Relaxed structures: ScCo6Ge4Si2

Films of ScCo6Ge4Si2 with (10-11) faces were cut to different thicknesses. Each has the bulk's composition, and bare surfaces. Indices refer to the conventional cell of the ordered crystal (P6/mmm). The in-plane lattice was held at the bulk's, and all atoms relaxed.

ScCo6Ge4Si2 (P6/mmm), relaxed in PBEsol:
{"group": "P6/mmm", "cell": {"a": 4.935, "c": 7.589}, "sites": [["Co", "6i", 0, 0.5, 0.2567], ["Ge", "2c", "1/3", "2/3", 0], ["Ge", "2e", 0, 0, 0.342], ["Sc", "1a", 0, 0, 0], ["Si", "2d", "1/3", "2/3", 0.5]]}

The (10-11) surface of ScCo6Ge4Si2 (P6/mmm), 3.7 Å film, relaxed in r2SCAN:
13
Lattice="4.9572 0 0 -2.4786 8.723 0 0 0 15.547" pbc="T T F"
Ge 2.479 3.689 5.564
Co 0 2.979 6.19
Ge 0 0.851 6.897
Co -1.249 4.689 7.271
Co 1.249 4.689 7.271
Si 0 6.517 7.557
Sc 2.479 2.099 7.774
Si 2.479 6.404 7.99
Co -1.229 8.232 8.276
Co 1.229 8.232 8.276
Ge 0 3.347 8.65
Co 0 1.219 9.357
Ge 2.479 0.509 9.983

The (10-11) surface of ScCo6Ge4Si2 (P6/mmm), 3.7 Å film, relaxed in PBEsol:
13
Lattice="4.9345 0 0 -2.4672 8.709 0 0 0 15.547" pbc="T T F"
Ge 2.467 3.66 5.566
Co 0 2.973 6.198
Ge 0 0.847 6.889
Co -1.247 4.677 7.272
Co 1.247 4.677 7.272
Si 0 6.508 7.546
Sc 2.467 2.096 7.774
Si 2.467 6.393 8.001
Co -1.22 8.223 8.275
Co 1.22 8.223 8.275
Ge 0 3.345 8.658
Co 0 1.219 9.349
Ge 2.467 0.532 9.981

The (10-11) surface of ScCo6Ge4Si2 (P6/mmm), 7.4 Å film, relaxed in r2SCAN:
26
Lattice="4.9572 0 0 -2.4786 8.723 0 0 0 19.2704" pbc="T T F"
Ge 0 1.235 6.43
Ge 2.479 4.537 6.564
Co 0 3.648 6.828
Co -1.141 8.122 7.029
Co 1.141 8.122 7.029
Si 0 6.033 7.063
Sc 2.479 2.04 7.592
Si 2.479 6.735 8.189
Co -1.225 4.811 8.692
Co 1.225 4.811 8.692
Co 0 0.307 8.848
Ge 0 2.754 8.976
Ge 0 8.591 9.123
Ge 0 6.429 10.147
Ge 2.479 3.544 10.295
Co 2.479 5.99 10.422
Co 1.254 1.487 10.578
Co 3.703 1.487 10.578
Si 2.479 8.285 11.081
Sc 0 4.257 11.678
Si 2.479 0.264 12.208
Co -1.141 6.899 12.242
Co 1.141 6.899 12.242
Co 2.479 2.65 12.442
Ge 0 1.761 12.707
Ge 2.479 5.062 12.84

The (10-11) surface of ScCo6Ge4Si2 (P6/mmm), 7.4 Å film, relaxed in PBEsol:
26
Lattice="4.9345 0 0 -2.4672 8.709 0 0 0 19.2704" pbc="T T F"
Ge 0 1.266 6.44
Ge 2.467 4.528 6.566
Co 0 3.663 6.832
Co -1.143 8.117 7.029
Co 1.143 8.117 7.029
Si 0 6.048 7.078
Sc 2.467 2.045 7.62
Si 2.467 6.744 8.231
Co -1.221 4.808 8.696
Co 1.221 4.808 8.696
Co 0 0.333 8.83
Ge 0 2.759 8.978
Ge 0 8.58 9.122
Ge 0 6.417 10.148
Ge 2.467 3.528 10.293
Co 2.467 5.954 10.44
Co 1.246 1.479 10.574
Co 3.689 1.479 10.574
Si 2.467 8.253 11.039
Sc 0 4.242 11.65
Si 2.467 0.24 12.192
Co -1.143 6.879 12.241
Co 1.143 6.879 12.241
Co 2.467 2.624 12.438
Ge 0 1.759 12.704
Ge 2.467 5.021 12.83

The (10-11) surface of ScCo6Ge4Si2 (P6/mmm), 11.2 Å film, relaxed in r2SCAN:
39
Lattice="4.9572 0 0 -2.4786 8.723 0 0 0 22.9938" pbc="T T F"
Ge 0 1.211 6.38
Ge 2.479 4.529 6.588
Co 0 3.645 6.825
Co -1.143 8.097 7.021
Co 1.143 8.097 7.021
Si 0 6.027 7.085
Sc 2.479 2.002 7.529
Si 2.479 6.731 8.227
Co -1.222 4.811 8.704
Co 1.222 4.811 8.704
Co 0 0.344 8.773
Ge 0 2.734 8.949
Ge 0 8.603 9.109
Ge 0 6.481 10.222
Ge 2.479 3.473 10.25
Co 2.479 5.934 10.487
Co 1.237 1.455 10.589
Co 3.72 1.455 10.589
Si 2.479 8.213 10.903
Sc 0 4.198 11.497
Si 2.479 0.183 12.091
Co -1.237 6.941 12.405
Co 1.237 6.941 12.405
Co 2.479 2.463 12.506
Ge 2.479 4.923 12.743
Ge 0 1.915 12.771
Ge 2.479 8.516 13.885
Ge 0 5.663 14.044
Co 0 8.052 14.221
Co 1.222 3.586 14.29
Co 3.735 3.586 14.29
Si 2.479 1.666 14.767
Sc 2.479 6.395 15.465
Si 0 2.37 15.909
Co 1.143 0.3 15.973
Co 3.814 0.3 15.973
Co 0 4.752 16.169
Ge 2.479 3.868 16.405
Ge 0 7.186 16.614

The (10-11) surface of ScCo6Ge4Si2 (P6/mmm), 11.2 Å film, relaxed in PBEsol:
39
Lattice="4.9345 0 0 -2.4672 8.709 0 0 0 22.9938" pbc="T T F"
Ge 0 1.252 6.404
Ge 2.467 4.532 6.594
Co 0 3.667 6.834
Co -1.145 8.103 7.033
Co 1.145 8.103 7.033
Si 0 6.049 7.099
Sc 2.467 2.024 7.577
Si 2.467 6.748 8.271
Co -1.217 4.819 8.711
Co 1.217 4.819 8.711
Co 0 0.372 8.774
Ge 0 2.751 8.959
Ge 0 8.598 9.116
Ge 0 6.469 10.226
Ge 2.467 3.477 10.253
Co 2.467 5.917 10.501
Co 1.23 1.461 10.589
Co 3.705 1.461 10.589
Si 2.467 8.198 10.897
Sc 0 4.192 11.497
Si 2.467 0.185 12.096
Co -1.23 6.922 12.405
Co 1.23 6.922 12.405
Co 2.467 2.466 12.492
Ge 2.467 4.907 12.741
Ge 0 1.915 12.768
Ge 2.467 8.494 13.878
Ge 0 5.632 14.035
Co 0 8.011 14.22
Co 1.217 3.564 14.283
Co 3.718 3.564 14.283
Si 2.467 1.635 14.722
Sc 2.467 6.359 15.417
Si 0 2.334 15.895
Co 1.145 0.28 15.961
Co 3.79 0.28 15.961
Co 0 4.716 16.16
Ge 2.467 3.851 16.4
Ge 0 7.131 16.59
